Relaxed structures from a DFT study of gaseous Si(vinyl)F3; name: trifluoro(vinyl)silane

They can include metastable forms and fragments. An ion may have rearranged or come apart. Learned potentials proposed many of the starting structures.

The neutral form of Si(vinyl)F3 (2 C, 3 F, 3 H and 1 Si atoms, singlet), relaxed in ωB97X-D3(BJ):
9
pbc="F F F"
Si 1.109 0.029 0.55
C -1.228 0.062 -0.925
C -0.682 -0.192 0.262
H -2.29 -0.069 -1.108
H -0.632 0.409 -1.764
H -1.317 -0.539 1.073
F 1.404 1.067 1.708
F 1.819 0.559 -0.763
F 1.818 -1.324 0.967

The cation of Si(vinyl)F3 (2 C, 3 F, 3 H and 1 Si atoms, charge +1, doublet), relaxed in ωB97X-D3(BJ):
9
pbc="F F F"
Si 1.233 -0.032 0.566
C -1.237 0.048 -0.952
C -0.672 0.048 0.291
H -2.141 -0.532 -1.159
H -0.792 0.593 -1.789
H -1.308 0.015 1.183
F 1.539 1.038 1.651
F 1.859 0.309 -0.82
F 1.519 -1.488 1.029

The anion of Si(vinyl)F3 (2 C, 3 F, 3 H and 1 Si atoms, charge -1, doublet), relaxed in ωB97X-D3(BJ):
9
pbc="F F F"
Si 1.083 -0.421 0.289
C -1.458 0.758 -0.18
C -0.455 -0.196 -0.515
H -1.331 1.462 0.637
H -2.382 0.833 -0.745
H -0.648 -0.867 -1.351
F 2.129 0.822 0.341
F 1.089 -0.779 1.875
F 1.973 -1.613 -0.351
